Relaxed structures: Fm-3m TiN(100) on P63/mmc MoSe2(0001)

10 cells of TiN(100) on 9 of MoSe2(0001), with [01-1] along [1-100]; the film is strained by −0.5% and −4.2% in the plane and +0.9% along its normal. The learned potential PET-MAD placed the film on the substrate, for up to three pairs of terminations. DFT then relaxed up to 6 Å on each side of the interface, with the rest of the substrate held and the rest of the film rigid, and the same atoms of each slab alone.

The interface (36 Mo, 60 N, 72 Se and 60 Ti atoms), relaxed in r2SCAN+rVV10:
228
Lattice="0 5.733 0 -14.8948 -2.8665 0 0 0 50.4" pbc="T T F"
Se -13.235 -1.911 6.932
Se -14.89 0.955 6.932
Se -11.58 0.955 6.932
Se -8.27 0.955 6.932
Se -4.96 0.955 6.932
Se -1.65 0.955 6.932
Se -9.925 3.822 6.932
Se -6.615 3.822 6.932
Se -3.305 3.822 6.932
Mo -14.892 -0.956 8.587
Mo -11.582 -0.956 8.587
Mo -8.272 -0.956 8.587
Mo -13.237 1.91 8.587
Mo -9.927 1.91 8.587
Mo -6.617 1.91 8.587
Mo -3.307 1.91 8.587
Mo -4.962 4.777 8.587
Mo -1.652 4.777 8.587
Se -13.237 -1.913 10.235
Se -14.892 0.954 10.235
Se -11.582 0.954 10.235
Se -8.273 0.954 10.235
Se -4.963 0.954 10.235
Se -1.653 0.954 10.235
Se -9.928 3.821 10.235
Se -6.617 3.821 10.235
Se -3.308 3.82 10.235
Se -11.585 -0.955 13.52
Se -8.275 -0.956 13.52
Se -4.965 -0.956 13.52
Se -13.24 1.911 13.52
Se -9.93 1.911 13.52
Se -6.62 1.911 13.52
Se -3.31 1.911 13.52
Se 0 1.911 13.52
Se -1.655 4.777 13.52
Mo -13.24 -1.911 15.18
Mo -9.93 -1.911 15.18
Mo -11.585 0.955 15.18
Mo -8.275 0.955 15.18
Mo -4.965 0.955 15.18
Mo -1.655 0.955 15.18
Mo -6.62 3.822 15.18
Mo -3.31 3.822 15.18
Mo 0 3.822 15.18
Se -11.585 -0.955 16.839
Se -8.275 -0.956 16.839
Se -4.965 -0.956 16.839
Se -13.24 1.911 16.839
Se -9.93 1.911 16.839
Se -6.62 1.911 16.839
Se -3.31 1.911 16.839
Se 0 1.911 16.839
Se -1.655 4.777 16.839
Se -13.24 -1.911 20.083
Se -9.93 -1.911 20.083
Se -11.585 0.955 20.083
Se -8.275 0.955 20.083
Se -4.965 0.955 20.083
Se -1.655 0.955 20.083
Se -6.62 3.822 20.083
Se -3.31 3.822 20.083
Se 0 3.822 20.083
Mo -11.585 -0.955 21.743
Mo -8.275 -0.956 21.743
Mo -4.965 -0.956 21.743
Mo -13.24 1.911 21.743
Mo -9.93 1.911 21.743
Mo -6.62 1.911 21.743
Mo -3.31 1.911 21.743
Mo 0 1.911 21.743
Mo -1.655 4.777 21.743
Se -13.24 -1.911 23.402
Se -9.93 -1.911 23.402
Se -11.585 0.955 23.402
Se -8.275 0.955 23.402
Se -4.965 0.955 23.402
Se -1.655 0.955 23.402
Se -6.62 3.822 23.402
Se -3.31 3.822 23.402
Se 0 3.822 23.402
Se -11.593 -0.954 26.593
Se -8.287 -0.957 26.596
Se -13.236 1.907 26.607
Se -9.92 1.908 26.602
Se -6.609 1.91 26.597
Se -3.304 1.913 26.594
Se -0.001 1.914 26.592
Se -4.976 4.775 26.602
Se -1.66 4.774 26.607
Mo -13.246 -1.903 28.26
Mo -9.944 -1.908 28.26
Mo -11.572 0.943 28.261
Mo -8.258 0.949 28.259
Mo -4.952 0.957 28.26
Mo -1.651 0.963 28.26
Mo -6.639 3.817 28.259
Mo -3.324 3.811 28.261
Mo -0.001 3.808 28.262
Se -11.608 -0.958 29.928
Se -8.314 -0.954 29.919
Se -5.004 -0.949 29.91
Se -13.224 1.921 29.903
Se -9.893 1.918 29.909
Se -6.583 1.913 29.918
Se -3.288 1.909 29.927
Se -0.001 1.907 29.931
Se -1.672 4.788 29.903
N -10.427 0.49 32.749
N -7.446 0.491 32.747
N -4.464 0.493 32.749
N -10.425 3.36 32.749
N -7.444 3.358 32.747
N -4.462 3.356 32.749
N -13.404 -2.372 32.754
Ti -14.892 -0.945 32.823
Ti -11.902 -0.944 32.823
Ti -8.913 -0.943 32.828
Ti -5.93 -0.942 32.842
N -13.405 0.488 32.754
N -1.485 0.494 32.754
Ti -8.958 1.924 32.843
Ti -5.977 1.923 32.828
Ti -2.988 1.922 32.823
N -1.485 3.355 32.754
Ti -14.892 1.925 32.873
Ti -11.929 1.925 32.863
Ti -2.96 4.791 32.862
Ti -13.402 -2.37 34.903
N -14.892 -0.942 34.864
N -11.912 -0.943 34.862
N -8.933 -0.943 34.859
N -5.954 -0.943 34.86
Ti -13.402 0.483 34.906
Ti -10.424 0.486 34.9
Ti -7.445 0.49 34.896
Ti -4.467 0.494 34.898
Ti -1.487 0.496 34.903
N -14.892 1.923 34.868
N -11.913 1.923 34.865
N -8.935 1.924 34.859
N -5.956 1.924 34.859
N -2.977 1.924 34.862
Ti -10.423 3.361 34.898
Ti -7.444 3.357 34.896
Ti -4.465 3.353 34.9
Ti -1.487 3.35 34.905
N -2.976 4.79 34.865
N -13.402 -2.377 37.039
Ti -14.892 -0.943 36.974
Ti -11.912 -0.943 36.972
Ti -8.934 -0.943 36.969
Ti -5.956 -0.943 36.968
N -13.402 0.49 37.04
N -10.423 0.49 37.037
N -7.445 0.49 37.036
N -4.466 0.49 37.037
N -1.487 0.49 37.039
Ti -14.892 1.923 36.971
Ti -11.912 1.923 36.97
Ti -8.933 1.923 36.969
Ti -5.955 1.923 36.97
Ti -2.976 1.923 36.972
N -10.423 3.356 37.037
N -7.444 3.357 37.036
N -4.466 3.357 37.038
N -1.487 3.357 37.04
Ti -2.977 4.79 36.97
N -14.891 -0.944 39.128
N -11.912 -0.944 39.128
N -8.933 -0.944 39.128
N -5.954 -0.944 39.128
N -14.891 1.923 39.128
N -11.912 1.923 39.128
N -8.933 1.923 39.128
N -5.954 1.923 39.128
N -2.975 1.923 39.128
N -2.975 4.789 39.128
Ti -13.403 -2.376 39.16
Ti -13.403 0.491 39.16
Ti -10.424 0.491 39.16
Ti -7.445 0.491 39.16
Ti -4.466 0.491 39.16
Ti -1.487 0.491 39.16
Ti -10.424 3.357 39.16
Ti -7.445 3.357 39.16
Ti -4.466 3.357 39.16
Ti -1.487 3.357 39.16
N -13.403 -2.378 41.274
Ti -11.916 -0.944 41.251
Ti -8.937 -0.944 41.251
Ti -5.958 -0.944 41.251
N -13.403 0.489 41.274
N -10.424 0.489 41.274
N -7.445 0.489 41.274
N -4.466 0.489 41.274
N -1.487 0.489 41.274
Ti -11.916 1.922 41.251
Ti -8.937 1.922 41.251
Ti -5.958 1.922 41.251
Ti -2.979 1.922 41.251
Ti 0 1.922 41.251
N -10.424 3.355 41.274
N -7.445 3.355 41.274
N -4.466 3.355 41.274
N -1.487 3.355 41.274
Ti -2.979 4.789 41.251
Ti 0 4.789 41.251
Ti -13.403 -2.378 43.277
Ti -13.403 0.489 43.277
Ti -10.424 0.489 43.277
Ti -7.445 0.489 43.277
Ti -4.466 0.489 43.277
Ti -1.487 0.489 43.277
Ti -10.424 3.355 43.277
Ti -7.445 3.355 43.277
Ti -4.466 3.355 43.277
Ti -1.487 3.355 43.277
N -14.892 -0.943 43.486
N -11.913 -0.943 43.486
N -8.934 -0.943 43.486
N -5.955 -0.943 43.486
N -14.892 1.924 43.486
N -11.913 1.924 43.486
N -8.934 1.924 43.486
N -5.955 1.924 43.486
N -2.976 1.924 43.486
N -2.976 4.79 43.486

The strained slab of Fm-3m TiN(100) alone (60 N and 60 Ti atoms), relaxed in r2SCAN+rVV10:
120
Lattice="0 5.733 0 -14.8948 -2.8665 0 0 0 24" pbc="T T F"
N -13.401 -2.376 6.61
N -13.401 0.491 6.61
N -10.422 0.49 6.61
N -7.443 0.49 6.61
N -4.464 0.49 6.61
N -1.486 0.491 6.61
N -10.422 3.357 6.61
N -7.443 3.357 6.61
N -4.464 3.357 6.61
N -1.486 3.357 6.61
Ti -14.891 -0.943 6.804
Ti -11.912 -0.943 6.804
Ti -8.933 -0.943 6.804
Ti -5.954 -0.943 6.804
Ti -14.891 1.924 6.804
Ti -11.912 1.924 6.804
Ti -8.933 1.924 6.804
Ti -5.954 1.924 6.804
Ti -2.975 1.924 6.804
Ti -2.975 4.79 6.804
Ti -13.401 -2.376 8.836
N -14.891 -0.943 8.789
N -11.912 -0.943 8.789
N -8.933 -0.943 8.789
N -5.954 -0.943 8.789
Ti -13.401 0.491 8.836
Ti -10.422 0.49 8.836
Ti -7.443 0.491 8.836
Ti -4.464 0.49 8.836
Ti -1.486 0.491 8.836
N -14.891 1.924 8.789
N -11.912 1.924 8.789
N -8.933 1.924 8.788
N -5.954 1.924 8.789
N -2.975 1.924 8.789
Ti -10.422 3.357 8.836
Ti -7.443 3.357 8.836
Ti -4.464 3.357 8.836
Ti -1.485 3.357 8.836
N -2.975 4.79 8.789
Ti -14.89 -0.943 10.885
Ti -11.912 -0.942 10.885
Ti -8.932 -0.943 10.885
Ti -5.954 -0.943 10.885
Ti -14.89 1.924 10.885
Ti -11.912 1.924 10.885
Ti -8.933 1.924 10.884
Ti -5.954 1.924 10.885
Ti -2.975 1.924 10.885
Ti -2.975 4.79 10.885
N -13.401 -2.376 10.964
N -13.401 0.491 10.964
N -10.422 0.491 10.964
N -7.443 0.491 10.964
N -4.464 0.491 10.964
N -1.485 0.491 10.964
N -10.422 3.357 10.964
N -7.443 3.357 10.964
N -4.464 3.357 10.964
N -1.485 3.357 10.964
Ti -13.401 -2.375 13.084
N -14.89 -0.943 13.052
N -11.911 -0.943 13.052
N -8.932 -0.943 13.052
N -5.953 -0.943 13.052
Ti -13.401 0.491 13.084
Ti -10.422 0.492 13.084
Ti -7.444 0.491 13.084
Ti -4.465 0.491 13.084
Ti -1.486 0.491 13.084
N -14.89 1.923 13.052
N -11.911 1.923 13.052
N -8.932 1.923 13.052
N -5.953 1.923 13.052
N -2.974 1.923 13.052
Ti -10.422 3.358 13.084
Ti -7.444 3.358 13.084
Ti -4.465 3.358 13.084
Ti -1.486 3.358 13.084
N -2.974 4.79 13.052
N -13.402 -2.377 15.198
Ti -14.893 -0.944 15.175
Ti -11.914 -0.944 15.175
Ti -8.935 -0.944 15.175
Ti -5.956 -0.944 15.175
N -13.402 0.49 15.198
N -10.423 0.49 15.198
N -7.444 0.49 15.198
N -4.465 0.49 15.198
N -1.486 0.49 15.198
Ti -14.893 1.923 15.175
Ti -11.914 1.923 15.175
Ti -8.935 1.923 15.175
Ti -5.956 1.923 15.175
Ti -2.977 1.923 15.175
N -10.423 3.356 15.198
N -7.444 3.356 15.198
N -4.465 3.356 15.198
N -1.486 3.356 15.198
Ti -2.977 4.79 15.175
Ti -13.401 -2.377 17.201
Ti -13.401 0.489 17.201
Ti -10.422 0.489 17.201
Ti -7.444 0.489 17.201
Ti -4.465 0.489 17.201
Ti -1.486 0.49 17.201
Ti -10.422 3.356 17.201
Ti -7.444 3.356 17.201
Ti -4.465 3.356 17.201
Ti -1.486 3.356 17.201
N -14.89 -0.942 17.41
N -11.911 -0.942 17.41
N -8.932 -0.942 17.41
N -5.953 -0.942 17.41
N -14.89 1.924 17.41
N -11.911 1.924 17.41
N -8.932 1.924 17.41
N -5.953 1.924 17.41
N -2.974 1.924 17.41
N -2.974 4.791 17.41
